Relaxed structures from a DFT study of these cases:
- HfCl4 adsorbed on a full inhibitor layer of hexanethiol (bound by HexSH + OH* → C6H13S* + H2O; 4.2 per nm²) on amorphous HfO2 with 6.7 OH per nm²
- the reaction [C6H13S]* + HfCl4 → Cl* + [C6H13S]HfCl3 at a full inhibitor layer of hexanethiol (bound by HexSH + OH* → C6H13S* + H2O; 4.2 per nm²) on amorphous HfO2 with 6.7 OH per nm²
- the reaction O-H* + HfCl4 → O-HfCl3* + HCl at a full inhibitor layer of hexanethiol (bound by HexSH + OH* → C6H13S* + H2O; 4.2 per nm²) on amorphous HfO2 with 6.7 OH per nm²
- HfCl4 adsorbed on a full inhibitor layer of hexanethiol (bound by HexSH + OH* → C6H13S* + H2O; 4.2 per nm²), less one molecule per cell, on amorphous HfO2 with 6.7 OH per nm²
- the reaction O-H* + HfCl4 → O-HfCl3* + HCl at a full inhibitor layer of hexanethiol (bound by HexSH + OH* → C6H13S* + H2O; 4.2 per nm²), less one molecule per cell, on amorphous HfO2 with 6.7 OH per nm²
- the reaction HfCl4 → HfCl3* + Cl* at a full inhibitor layer of hexanethiol (bound by HexSH + OH* → C6H13S* + H2O; 4.2 per nm²), less one molecule per cell, on amorphous HfO2 with 6.7 OH per nm²
- the reaction [C6H13S]* + HfCl4 → Cl* + [C6H13S]HfCl3 at a full inhibitor layer of hexanethiol (bound by HexSH + OH* → C6H13S* + H2O; 4.2 per nm²), less one molecule per cell, on amorphous HfO2 with 6.7 OH per nm²

They can include metastable forms and reference structures, such as a clean host or a free molecule. Learned potentials proposed many of the starting structures, and made any amorphous part.

A slab (C24Cl4H62Hf29O59S4), relaxed in r2SCAN+rVV10 with the first 49 atoms held:
182
Lattice="11.0452 0 0 -0.3012 10.8186 0 0 0 32.5" pbc="T T F"
H 3.936 6.808 6
O 4.147 7.473 6.655
H 0.503 1.544 7.021
H 2.618 3.776 7.005
O 1.034 0.885 7.479
O 1.971 3.436 7.627
H 6.892 8.544 7.691
O 1.544 9.102 7.869
O 9.528 8.735 8.066
Hf 3.057 7.979 8.209
H 4.377 10.627 8.22
O 2.018 6.307 8.3
O 4.565 9.685 8.312
O 6.901 8.257 8.61
Hf -0.088 9.996 8.559
O 10.165 4.413 8.75
Hf 2.333 1.742 8.914
O 4.261 1.958 8.916
Hf 1.026 4.792 8.981
H 6.879 6.044 8.958
O 9.872 0.572 9.287
O 6.962 5.309 9.578
O 7.571 2.533 9.751
Hf 8.725 8.243 9.782
O 1.72 0.124 9.932
Hf 5.617 9.168 10.042
O 1.548 3.061 10.13
Hf 8.717 4.309 10.109
O 3.958 7.954 10.117
Hf 5.618 2.347 10.356
O 9.403 6.454 10.389
O 10.53 9.066 10.431
O 5.564 0.263 10.567
Hf 8.797 1.012 10.78
O 7.66 9.826 10.836
O 0.983 5.385 10.872
O 5.046 4.194 10.951
O 6.887 7.56 10.973
O 9.74 2.813 11.216
Hf 6.206 5.764 11.69
O 1.466 8.172 11.661
Hf 0.733 10.249 11.7
Hf -0.152 6.857 11.828
Hf 0.517 3.438 11.92
O 7.726 4.499 11.956
O 4.279 2.079 12.061
O 6.846 1.814 12.203
Hf 3.387 7.977 12.179
O 5.192 9.052 12.168
O 9.971 0.191 12.264
O 0.985 1.505 12.36
O 4.175 6.149 12.428
O 10.274 5.034 12.612
O 2.812 10.206 12.579
Hf 5.159 0.315 12.686
Hf 7.389 8.722 12.739
Hf 4.006 3.917 12.797
O 9.4 8.108 12.838
O 2.038 4.038 13.202
O 6.79 6.893 13.38
O 6.698 10.459 13.53
Hf 7.4 3.188 13.573
O 5.775 4.356 13.56
O 0.425 9.884 13.72
Hf 10.788 1.082 13.999
O 0.35 6.819 13.958
O 2.987 8.115 14.229
O 8.875 1.809 14.263
O 0 3.221 14.325
H 4.876 6.255 14.543
O 4.475 0.182 14.64
O 3.869 2.794 14.603
Hf 10.23 5.106 14.593
O 8.238 4.837 14.701
Hf 2.28 10.115 14.726
Hf 10.12 8.627 14.799
O 7.848 8.683 14.924
O 1.662 1.133 14.973
O 6.529 1.894 14.983
Hf 7.905 0.255 15.167
Hf 1.971 3.181 15.229
Hf 7.329 6.667 15.282
O 9.578 10.54 15.312
O 5.273 6.323 15.427
O 2.876 5.109 15.508
Hf 1.915 6.939 15.454
O 9.39 6.814 15.726
O 0.878 8.642 15.879
Hf 4.82 1.718 16.033
O 0.434 5.615 16.293
O 5.669 3.637 16.846
H 6.629 3.726 16.874
O 3.321 2.978 17.002
Hf 4.293 5.177 16.997
Cl 0.5 2.764 17.247
O 3.083 7.019 17.157
S 3.236 10.445 17.19
S 6.882 0.711 17.459
H 1.257 0.204 17.641
Hf 10.208 6.248 17.642
H 3.331 7.815 17.645
Cl 8.83 4.327 17.673
S 6.311 6.781 17.746
H 2.754 2.842 17.777
Cl 9.526 8.542 18.055
C 2.134 0.079 18.276
H 5.791 9.489 18.457
H 2.361 1.061 18.697
C 6.318 10.362 18.843
H 1.285 8.946 19.016
H 7.307 10.049 19.18
C 7.091 6.277 19.318
H 8.158 6.505 19.261
S 3.637 5.088 19.372
H 6.996 5.195 19.401
C 1.527 9.938 19.409
H 4.894 0.61 19.527
H 10.536 10.595 19.49
H 4.301 2.761 19.595
Cl 0.364 6.097 19.641
C 5.827 0.222 19.952
H 5.584 3.845 20.111
H 2.396 9.824 20.067
C 4.505 3.678 20.156
C 0.334 10.501 20.181
H 6.383 1.086 20.335
H 0.865 0.705 20.504
H 5.433 6.96 20.493
C 6.524 6.985 20.53
H 6.836 8.031 20.49
H 4.68 9.199 20.65
H -0.17 8.626 21.123
C 5.184 10.073 21.08
H 2.49 2.104 21.207
H 1.946 3.769 21.18
H 8.919 5.545 21.18
H 8.807 9.848 21.25
C -0.102 9.687 21.391
H 6.106 9.698 21.538
C 4.043 3.525 21.598
H 3.726 0.328 21.719
C 2.597 3.07 21.717
H 8.978 7.225 21.653
C 7.02 6.351 21.831
H 9.882 0.449 21.918
H 6.581 5.351 21.94
C 8.539 6.255 21.923
C 9.6 10.172 21.936
H 4.695 2.798 22.096
H 4.178 4.48 22.119
H 0.663 9.755 22.176
C 4.3 10.662 22.17
H -0.033 5.185 22.623
H 3.265 8.835 22.617
H 5.144 0.631 22.706
H 0.039 2.838 22.655
H 6.64 6.945 22.671
H 0.805 1.278 22.839
C 2.127 2.933 23.159
H -0.083 6.853 23.172
C 3.829 9.603 23.161
C 0.755 2.283 23.272
C 9.052 5.833 23.293
C 9.304 9.687 23.347
C 10.574 5.851 23.37
H 9.305 8.597 23.402
H 8.679 4.829 23.526
H 2.106 3.923 23.631
H 4.702 9.094 23.584
H 2.853 2.338 23.728
H 8.332 10.039 23.701
H 2.087 10.674 23.88
H 10.064 10.049 24.045
H 8.633 6.495 24.06
C 2.972 10.174 24.281
H -0.113 5.54 24.353
C 0.247 2.197 24.704
H 10.306 1.732 24.754
H 3.829 0.092 24.866
H 2.63 9.394 24.964
H 0.171 3.19 25.152
H 0.926 1.607 25.325

A slab (C24Cl4H62Hf29O59S4), relaxed in r2SCAN+rVV10 with the first 49 atoms held:
182
Lattice="11.0452 0 0 -0.3012 10.8186 0 0 0 32.5" pbc="T T F"
H 3.936 6.808 6
O 4.147 7.473 6.655
H 0.503 1.544 7.021
H 2.618 3.776 7.005
O 1.034 0.885 7.479
O 1.971 3.436 7.627
H 6.892 8.544 7.691
O 1.544 9.102 7.869
O 9.528 8.735 8.066
Hf 3.057 7.979 8.209
H 4.377 10.627 8.22
O 2.018 6.307 8.3
O 4.565 9.685 8.312
O 6.901 8.257 8.61
Hf -0.088 9.996 8.559
O 10.165 4.413 8.75
Hf 2.333 1.742 8.914
O 4.261 1.958 8.916
Hf 1.026 4.792 8.981
H 6.879 6.044 8.958
O 9.872 0.572 9.287
O 6.962 5.309 9.578
O 7.571 2.533 9.751
Hf 8.725 8.243 9.782
O 1.72 0.124 9.932
Hf 5.617 9.168 10.042
O 1.548 3.061 10.13
Hf 8.717 4.309 10.109
O 3.958 7.954 10.117
Hf 5.618 2.347 10.356
O 9.403 6.454 10.389
O 10.53 9.066 10.431
O 5.564 0.263 10.567
Hf 8.797 1.012 10.78
O 7.66 9.826 10.836
O 0.983 5.385 10.872
O 5.046 4.194 10.951
O 6.887 7.56 10.973
O 9.74 2.813 11.216
Hf 6.206 5.764 11.69
O 1.466 8.172 11.661
Hf 0.733 10.249 11.7
Hf -0.152 6.857 11.828
Hf 0.517 3.438 11.92
O 7.726 4.499 11.956
O 4.279 2.079 12.061
O 6.846 1.814 12.203
Hf 3.387 7.977 12.179
O 5.192 9.052 12.168
O 9.999 0.172 12.265
O 0.996 1.486 12.34
O 4.166 6.163 12.446
O 2.846 10.249 12.521
Hf 5.24 0.341 12.648
O 10.252 5.038 12.594
Hf 7.381 8.698 12.748
Hf 3.994 3.911 12.81
O 9.389 8.117 12.808
O 2.024 4.08 13.201
O 6.825 6.859 13.401
O 5.769 4.355 13.549
O 6.731 10.458 13.53
Hf 7.403 3.201 13.592
O 0.484 9.836 13.794
O 0.359 6.834 13.896
Hf 10.796 1.079 14.004
O 8.869 1.796 14.248
O -0.024 3.197 14.215
O 2.914 8.209 14.23
H 4.919 6.166 14.528
O 4.548 0.262 14.586
O 3.832 2.824 14.616
Hf 10.202 5.086 14.583
Hf 2.401 10.274 14.582
O 8.205 4.778 14.794
Hf 10.068 8.596 14.76
O 1.698 1.198 14.9
O 7.851 8.667 14.915
O 6.532 1.936 15.005
Hf 7.915 0.263 15.176
Hf 1.896 3.259 15.244
Hf 7.333 6.649 15.336
Hf 1.94 6.846 15.333
O 9.579 10.522 15.293
O 2.985 5.115 15.422
O 5.283 6.313 15.414
O 9.405 6.797 15.632
Hf 4.799 1.783 16.032
O 0.534 5.396 16.102
O 0.545 8.109 16.194
O 5.641 3.638 16.889
H 6.604 3.7 16.919
O 3.218 2.996 16.99
Hf 4.289 5.212 17.014
Cl 0.268 2.565 17.081
O 3.016 6.972 17.107
S 3.189 10.406 17.074
S 6.811 0.669 17.417
Hf 10.602 6.71 17.462
H 3.18 7.759 17.641
H 2.739 2.868 17.821
S 6.18 6.862 17.751
H 1.028 9.82 17.883
H 1.591 0.733 18.022
Cl 9.114 4.881 17.964
Cl 9.245 8.657 18.012
C 1.749 10.579 18.196
H 5.319 9.898 18.716
H 7.064 9.599 18.768
C 6.296 10.366 18.842
S 3.59 4.948 19.377
C 6.869 6.5 19.403
H 7.915 6.783 19.369
H 8.47 1.391 19.532
H 4.057 2.562 19.531
H 6.822 5.418 19.539
Cl 0.744 6.828 19.487
C 2.118 10.383 19.655
H 2.582 9.399 19.798
H 5.5 3.519 19.853
H 3.163 0.312 19.963
C 4.427 3.455 20.049
C 6.7 0.331 20.141
H 5.976 1.154 20.126
H 0.137 9.751 20.187
H 0.706 0.657 20.366
C 8.098 0.874 20.423
H 5.077 7.048 20.46
C 6.155 7.207 20.543
H 6.342 8.283 20.487
C 0.87 10.493 20.524
H 8.781 0.032 20.596
H 6.083 10.479 20.948
H 8.757 6.745 21.335
H 2.244 2.345 21.449
H 7.511 2.703 21.4
C 4.159 3.334 21.545
H 2.155 4.095 21.458
C 8.146 1.83 21.61
H 9.166 2.222 21.713
H 4.69 2.447 21.919
C 2.681 3.244 21.904
H 6.532 5.571 21.886
C 6.659 6.662 21.882
C 1.142 10.294 22.008
H 4.599 4.2 22.051
C 8.117 6.996 22.189
H 1.617 9.317 22.166
H 8.214 8.081 22.331
H 2.163 0.229 22.357
H 10.692 0.493 22.594
H 10.245 9.568 22.552
H 6.025 7.045 22.689
C -0.127 10.383 22.844
H 6.668 0.897 22.88
C 7.717 1.208 22.935
H 10.742 6.547 22.924
H 8.298 0.294 23.105
H 8.617 5.186 23.223
H 0.478 4.114 23.261
H 0.47 2.367 23.385
C 2.434 3.241 23.406
C 8.649 6.265 23.416
C 0.955 3.27 23.772
H 2.926 4.118 23.847
C 10.069 6.681 23.776
H 2.91 2.365 23.867
H 7.299 3.067 23.971
C 7.9 2.163 24.107
H 10.103 7.735 24.06
H 8.945 2.473 24.192
H 7.983 6.444 24.268
C 0.141 10.332 24.341
H 1.079 0.348 24.647
H 10.461 6.098 24.611
H 0.656 9.409 24.617
H 10.263 10.388 24.922
H 7.607 1.706 25.054
C 0.722 3.382 25.273
H 10.703 3.4 25.519
H 1.169 4.298 25.667
H 1.172 2.541 25.807

A slab (C24H62Hf28O59S4), relaxed in r2SCAN+rVV10 with the first 49 atoms held:
177
Lattice="11.0452 0 0 -0.3012 10.8186 0 0 0 32.5" pbc="T T F"
H 3.936 6.808 6
O 4.147 7.473 6.655
H 0.503 1.544 7.021
H 2.618 3.776 7.005
O 1.034 0.885 7.479
O 1.971 3.436 7.627
H 6.892 8.544 7.691
O 1.544 9.102 7.869
O 9.528 8.735 8.066
Hf 3.057 7.979 8.209
H 4.377 10.627 8.22
O 2.018 6.307 8.3
O 4.565 9.685 8.312
O 6.901 8.257 8.61
Hf -0.088 9.996 8.559
O 10.165 4.413 8.75
Hf 2.333 1.742 8.914
O 4.261 1.958 8.916
Hf 1.026 4.792 8.981
H 6.879 6.044 8.958
O 9.872 0.572 9.287
O 6.962 5.309 9.578
O 7.571 2.533 9.751
Hf 8.725 8.243 9.782
O 1.72 0.124 9.932
Hf 5.617 9.168 10.042
O 1.548 3.061 10.13
Hf 8.717 4.309 10.109
O 3.958 7.954 10.117
Hf 5.618 2.347 10.356
O 9.403 6.454 10.389
O 10.53 9.066 10.431
O 5.564 0.263 10.567
Hf 8.797 1.012 10.78
O 7.66 9.826 10.836
O 0.983 5.385 10.872
O 5.046 4.194 10.951
O 6.887 7.56 10.973
O 9.74 2.813 11.216
Hf 6.206 5.764 11.69
O 1.466 8.172 11.661
Hf 0.733 10.249 11.7
Hf -0.152 6.857 11.828
Hf 0.517 3.438 11.92
O 7.726 4.499 11.956
O 4.279 2.079 12.061
O 6.846 1.814 12.203
Hf 3.387 7.977 12.179
O 5.192 9.052 12.168
O 9.973 0.188 12.258
O 1.009 1.5 12.36
O 4.184 6.154 12.368
O 10.281 5.033 12.614
O 2.805 10.182 12.595
Hf 5.139 0.318 12.684
Hf 7.382 8.717 12.734
Hf 4.023 3.96 12.796
O 9.402 8.121 12.795
O 2.038 4.132 13.184
O 6.844 6.868 13.386
O 6.661 10.448 13.543
Hf 7.383 3.185 13.594
O 5.777 4.389 13.598
O 0.428 9.894 13.713
O 0.387 6.851 13.919
Hf 10.782 1.07 13.994
O 8.84 1.786 14.276
O -0.029 3.14 14.259
O 3.016 8.05 14.262
O 3.795 2.796 14.54
O 4.416 0.188 14.639
Hf 10.269 5.124 14.6
Hf 10.133 8.606 14.745
Hf 2.23 10.097 14.741
O 8.266 4.737 14.846
H 4.845 7.245 14.936
O 7.899 8.701 14.908
O 6.46 1.925 15.023
O 1.578 1.164 15.063
Hf 1.927 3.326 15.143
Hf 7.89 0.25 15.157
Hf 7.498 6.656 15.268
O 3.256 5.21 15.448
Hf 1.865 6.836 15.431
O 9.578 10.532 15.351
O 9.515 6.83 15.618
O 5.417 6.938 15.662
O 0.908 8.61 15.845
O 0.801 5.021 15.858
Hf 4.652 1.739 15.991
H 6.376 3.64 16.765
O 5.413 3.66 16.811
O 2.889 2.696 16.941
Hf 4.484 5.538 16.942
O 3.008 7.079 17.199
S 3.186 10.39 17.183
S 6.808 0.641 17.417
H 3.154 7.989 17.515
H 2.945 3.298 17.716
S 6.835 6.45 17.774
H 0.901 10.165 17.822
H 1.872 0.907 18.336
C 1.759 10.651 18.293
H 7.216 9.378 18.395
H 5.466 9.602 18.486
C 6.428 10.094 18.635
H 8.877 5.83 18.827
H 7.719 4.497 18.902
C 7.834 5.578 19.023
S 3.6 4.832 19.207
H 4.414 2.543 19.307
H 8.712 0.767 19.47
H 5.718 3.695 19.546
H 2.3 9.004 19.567
C 2.028 10.061 19.667
C 4.687 3.472 19.82
H 2.896 10.559 20.116
C 6.578 10.632 20.05
H 6.173 0.641 20.19
H -0.019 9.63 20.155
C 8.3 0.28 20.36
C 7.383 6.037 20.404
H 6.314 5.83 20.508
H 7.489 7.127 20.454
C 0.824 10.177 20.594
H 8.631 10.224 20.552
H 0.807 0.407 20.662
H 10.148 5.284 20.702
H 6.273 9.844 20.748
H 7.826 2.156 21.277
C 4.56 3.295 21.326
H 2.416 3.382 21.339
H 3.062 1.752 21.358
H 9.769 6.824 21.45
C 8.39 1.249 21.531
H 8.033 4.311 21.525
C 8.159 5.399 21.551
C 9.644 5.738 21.563
H 9.433 1.568 21.659
H 5.35 2.608 21.66
C 3.207 2.759 21.771
H 4.755 4.256 21.817
H 1.491 8.619 21.918
H 1.303 5.187 22.012
C 1.107 9.643 21.991
H 1.916 10.231 22.444
H 7.71 5.733 22.493
H 10.173 8.984 22.504
H 6.803 0.486 22.774
C 10.341 5.285 22.839
H 0.909 6.72 22.775
C 7.873 0.704 22.856
C 0.775 5.64 22.854
C -0.115 9.673 22.901
H 10.478 10.671 22.858
H 10.209 4.202 22.951
H 8.063 10.566 23.07
C 3.052 2.722 23.285
H 0.91 2.843 23.27
H 1.53 1.211 23.359
H 3.834 2.086 23.722
C 1.685 2.226 23.737
H 3.222 3.728 23.686
H 9.841 5.74 23.702
H 7.625 2.635 23.811
H 1.263 5.311 23.774
C 8.112 1.675 24.004
H 9.181 1.871 24.129
C 0.199 9.321 24.348
H 0.637 8.323 24.428
H 0.915 10.029 24.772
H 7.73 1.291 24.951
H 10.348 9.342 24.971
C 1.513 2.242 25.249
H 0.531 1.872 25.55
H 1.624 3.255 25.645
H 2.266 1.616 25.735

A slab (C24H62Hf28O59S4), relaxed in r2SCAN+rVV10 with the first 49 atoms held:
177
Lattice="11.0452 0 0 -0.3012 10.8186 0 0 0 32.5" pbc="T T F"
H 3.936 6.808 6
O 4.147 7.473 6.655
H 0.503 1.544 7.021
H 2.618 3.776 7.005
O 1.034 0.885 7.479
O 1.971 3.436 7.627
H 6.892 8.544 7.691
O 1.544 9.102 7.869
O 9.528 8.735 8.066
Hf 3.057 7.979 8.209
H 4.377 10.627 8.22
O 2.018 6.307 8.3
O 4.565 9.685 8.312
O 6.901 8.257 8.61
Hf -0.088 9.996 8.559
O 10.165 4.413 8.75
Hf 2.333 1.742 8.914
O 4.261 1.958 8.916
Hf 1.026 4.792 8.981
H 6.879 6.044 8.958
O 9.872 0.572 9.287
O 6.962 5.309 9.578
O 7.571 2.533 9.751
Hf 8.725 8.243 9.782
O 1.72 0.124 9.932
Hf 5.617 9.168 10.042
O 1.548 3.061 10.13
Hf 8.717 4.309 10.109
O 3.958 7.954 10.117
Hf 5.618 2.347 10.356
O 9.403 6.454 10.389
O 10.53 9.066 10.431
O 5.564 0.263 10.567
Hf 8.797 1.012 10.78
O 7.66 9.826 10.836
O 0.983 5.385 10.872
O 5.046 4.194 10.951
O 6.887 7.56 10.973
O 9.74 2.813 11.216
Hf 6.206 5.764 11.69
O 1.466 8.172 11.661
Hf 0.733 10.249 11.7
Hf -0.152 6.857 11.828
Hf 0.517 3.438 11.92
O 7.726 4.499 11.956
O 4.279 2.079 12.061
O 6.846 1.814 12.203
Hf 3.387 7.977 12.179
O 5.192 9.052 12.168
O 9.975 0.196 12.257
O 1.017 1.503 12.367
O 4.19 6.148 12.366
O 10.272 5.033 12.6
O 2.805 10.184 12.596
Hf 5.138 0.323 12.698
Hf 7.371 8.698 12.741
Hf 4.017 3.96 12.798
O 9.394 8.124 12.797
O 2.036 4.149 13.173
O 6.809 6.856 13.408
O 6.675 10.439 13.525
Hf 7.421 3.159 13.579
O 5.774 4.337 13.656
O 0.427 9.909 13.713
O 0.386 6.846 13.904
Hf 10.782 1.073 13.998
O -0.032 3.148 14.23
O 8.841 1.777 14.303
O 3.036 8.074 14.273
O 3.754 2.764 14.508
Hf 10.257 5.13 14.585
O 4.406 0.161 14.66
Hf 10.13 8.61 14.74
O 8.265 4.745 14.813
Hf 2.22 10.081 14.755
O 6.437 1.851 14.926
O 7.88 8.706 14.924
O 1.543 1.183 15.099
Hf 1.921 3.346 15.122
H 4.838 7.417 15.137
Hf 7.875 0.222 15.159
Hf 7.49 6.65 15.299
H 5.59 3.993 15.407
O 3.262 5.25 15.399
Hf 1.878 6.804 15.402
O 9.574 10.526 15.355
O 9.509 6.837 15.597
O 0.786 5.013 15.847
O 5.427 7.034 15.815
O 0.913 8.61 15.811
Hf 4.67 1.741 15.974
O 5.389 3.787 16.352
O 2.969 2.851 16.955
Hf 4.505 5.536 16.982
O 2.87 6.956 17.236
H 7.617 3.787 17.287
S 3.084 10.502 17.252
S 6.756 0.714 17.405
H 1.233 0.71 17.497
H 2.503 2.389 17.658
H 9.813 5.23 17.719
S 7.039 6.043 17.772
H 2.859 7.726 17.816
H 0.749 9.019 17.941
H 9.76 3.519 18.119
C 7.843 4.429 18.136
C 1.877 0.151 18.184
H 9.914 10.592 18.308
C 9.346 4.5 18.39
H 5.508 9.561 18.404
C 0.811 9.769 18.73
C 6.182 10.339 18.762
H 2.19 0.811 19.001
H 7.313 4.025 19.002
H 7.145 9.887 19.011
H 2.199 4.21 19.129
C 10.443 10.151 19.165
S 4.456 5.099 19.422
H 9.893 9.239 19.423
H 4.995 0.8 19.616
H 1.358 9.328 19.569
H 9.91 6.939 19.69
C 9.741 4.801 19.833
C 5.901 0.277 19.947
H 8.767 1.13 19.944
H 10.822 4.646 19.942
C 2.84 4.447 19.983
H 0.161 1.226 20.103
H 4.016 8.782 20.067
H 6.605 1.057 20.247
H 8.333 6.395 20.229
C 10.69 0.29 20.347
H 3.234 2.351 20.257
C 9.406 6.202 20.33
H 9.259 4.064 20.488
H 2.351 5.251 20.537
C 9.263 0.605 20.77
H 3.152 10.145 20.764
C 3.031 3.227 20.884
H 8.417 10.483 20.907
C 3.959 9.425 20.955
H 2.177 7.305 21.133
C 5.259 10.199 21.135
H 0.906 3.057 21.243
H -0.106 10.674 21.193
H 6.086 9.504 21.329
H 3.932 3.372 21.489
H 10.048 8.563 21.698
C 1.841 2.976 21.81
C 9.822 6.411 21.781
H 9.707 2.376 21.937
H -0.151 6.204 21.884
H 1.439 8.688 21.944
H 5.47 0.005 22.031
C 9.174 1.43 22.045
C 2.224 7.931 22.029
H 1.876 1.949 22.189
H 8.449 8.029 22.22
C 3.596 8.575 22.165
H 8.139 1.658 22.307
H 4.359 7.801 22.302
C 9.518 7.813 22.291
H 9.308 5.672 22.408
H 1.84 4.976 22.615
H 9.624 0.897 22.886
H 1.984 7.303 22.889
C 1.798 3.946 22.986
H 3.619 9.2 23.065
H 10.715 3.888 23.235
H 9.818 7.94 23.333
H 2.7 3.81 23.596
C 0.562 3.796 23.862
H 0.533 2.785 24.284
H 0.486 5.842 24.561
C 0.503 4.831 24.976
H 10.657 4.711 25.593
H 1.376 4.757 25.629

A slab (C24Cl4H62Hf29O59S4), relaxed in r2SCAN+rVV10 with the first 49 atoms held:
182
Lattice="11.0452 0 0 -0.3012 10.8186 0 0 0 32.5" pbc="T T F"
H 3.936 6.808 6
O 4.147 7.473 6.655
H 0.503 1.544 7.021
H 2.618 3.776 7.005
O 1.034 0.885 7.479
O 1.971 3.436 7.627
H 6.892 8.544 7.691
O 1.544 9.102 7.869
O 9.528 8.735 8.066
Hf 3.057 7.979 8.209
H 4.377 10.627 8.22
O 2.018 6.307 8.3
O 4.565 9.685 8.312
O 6.901 8.257 8.61
Hf -0.088 9.996 8.559
O 10.165 4.413 8.75
Hf 2.333 1.742 8.914
O 4.261 1.958 8.916
Hf 1.026 4.792 8.981
H 6.879 6.044 8.958
O 9.872 0.572 9.287
O 6.962 5.309 9.578
O 7.571 2.533 9.751
Hf 8.725 8.243 9.782
O 1.72 0.124 9.932
Hf 5.617 9.168 10.042
O 1.548 3.061 10.13
Hf 8.717 4.309 10.109
O 3.958 7.954 10.117
Hf 5.618 2.347 10.356
O 9.403 6.454 10.389
O 10.53 9.066 10.431
O 5.564 0.263 10.567
Hf 8.797 1.012 10.78
O 7.66 9.826 10.836
O 0.983 5.385 10.872
O 5.046 4.194 10.951
O 6.887 7.56 10.973
O 9.74 2.813 11.216
Hf 6.206 5.764 11.69
O 1.466 8.172 11.661
Hf 0.733 10.249 11.7
Hf -0.152 6.857 11.828
Hf 0.517 3.438 11.92
O 7.726 4.499 11.956
O 4.279 2.079 12.061
O 6.846 1.814 12.203
Hf 3.387 7.977 12.179
O 5.192 9.052 12.168
O 9.968 0.19 12.256
O 1.013 1.498 12.362
O 4.2 6.154 12.373
O 10.269 5.04 12.591
O 2.808 10.182 12.589
Hf 5.135 0.321 12.706
Hf 7.379 8.705 12.743
Hf 4.011 3.962 12.788
O 9.397 8.123 12.805
O 2.033 4.155 13.166
O 6.836 6.85 13.418
O 6.673 10.431 13.544
Hf 7.411 3.152 13.579
O 5.769 4.341 13.644
O 0.425 9.906 13.717
O 0.387 6.846 13.906
Hf 10.763 1.066 13.989
O -0.053 3.143 14.19
O 8.83 1.775 14.316
O 3.031 8.085 14.284
O 3.745 2.777 14.5
Hf 10.265 5.121 14.571
O 4.394 0.181 14.657
O 8.264 4.752 14.779
Hf 10.137 8.607 14.753
Hf 2.22 10.08 14.761
O 6.422 1.85 14.921
O 7.888 8.683 14.938
O 1.513 1.197 15.091
Hf 1.9 3.305 15.095
H 4.922 7.251 15.099
Hf 7.876 0.222 15.184
H 5.504 4.062 15.344
Hf 7.513 6.63 15.291
O 3.326 5.339 15.378
Hf 1.862 6.805 15.407
O 9.569 10.522 15.357
O 9.526 6.821 15.603
O 0.826 4.992 15.789
O 5.486 6.937 15.83
O 0.917 8.61 15.831
Hf 4.667 1.77 15.982
O 5.356 3.845 16.299
O 2.945 2.909 16.923
H 7.514 3.495 16.903
H 9.891 4.498 16.98
Hf 4.454 5.561 17.01
S 3.06 10.576 17.21
H 9.663 2.791 17.347
S 6.771 0.782 17.395
O 2.663 6.71 17.358
H 1.27 0.881 17.553
H 2.497 2.507 17.674
C 9.481 3.808 17.724
C 7.969 3.942 17.78
S 7.281 5.651 17.831
H 2.625 7.406 18.025
H 0.658 9.24 18.083
C 1.936 0.315 18.213
H 10.314 0.186 18.685
H 7.565 3.434 18.656
H 0.421 5.755 18.656
Cl 5.011 7.66 18.774
H 6.662 9.666 18.835
C 0.859 9.99 18.851
H 2.337 0.978 18.99
H 0.128 3.42 18.99
C 10.254 4.019 19.025
C 6.535 10.732 19.01
H 9.803 6.139 19.057
S 4.685 4.31 19.285
C 10.633 5.472 19.313
H 4.447 10.504 19.355
H 7.733 0.29 19.501
C 10.585 10.469 19.457
H 1.478 9.517 19.622
H 2.38 3.802 19.735
H 9.98 9.596 19.723
C 5.588 0.197 19.828
H 5.367 1.27 19.797
H 9.668 3.617 19.857
Hf 6.317 6.136 20.313
H 0.533 1.455 20.44
C 3.197 4.191 20.35
H 1.588 7.115 20.475
H 9.085 1.426 20.569
C -0.009 0.535 20.691
H 2.928 5.193 20.68
Cl 7.982 7.79 20.661
H -0.006 7.851 20.682
C -0.03 5.692 20.772
C 0.638 7.036 21.017
H 3.718 2.268 21.111
H 0.632 4.884 21.1
C 9.694 0.9 21.315
Cl 7.509 4.351 21.305
H 6.007 9.642 21.341
C 5.4 10.551 21.281
H 0.607 0.011 21.434
H 10.113 5.61 21.387
H 3.609 9.379 21.377
C 3.502 3.26 21.517
H 8.852 10.796 21.555
H 3.64 0.27 21.661
H 6.223 0.493 21.875
C 4.027 10.261 21.88
H 1.419 3.004 22.017
H 4.419 3.596 22.012
Cl 4.871 6.636 22.09
H 0.85 7.195 22.076
H 10.223 2.754 22.3
C 2.368 3.181 22.536
C 9.815 1.773 22.553
H 2.208 5.322 22.803
H 8.843 1.939 23.022
H 2.526 2.301 23.17
H 10.476 1.318 23.295
C 2.252 4.418 23.42
H 2.297 8.75 23.442
C 4.049 10.019 23.382
H 4.762 9.219 23.604
H 0.129 4.323 23.729
H 1.953 10.455 23.738
H 4.726 0.098 23.886
C 2.675 9.654 23.926
H 3.166 4.516 24.018
C 1.037 4.39 24.338
H 0.908 6.532 24.641
H 1.062 3.479 24.947
H 2.695 9.472 25.002
C 0.957 5.617 25.236
H 0.073 5.589 25.875
H 1.836 5.691 25.88
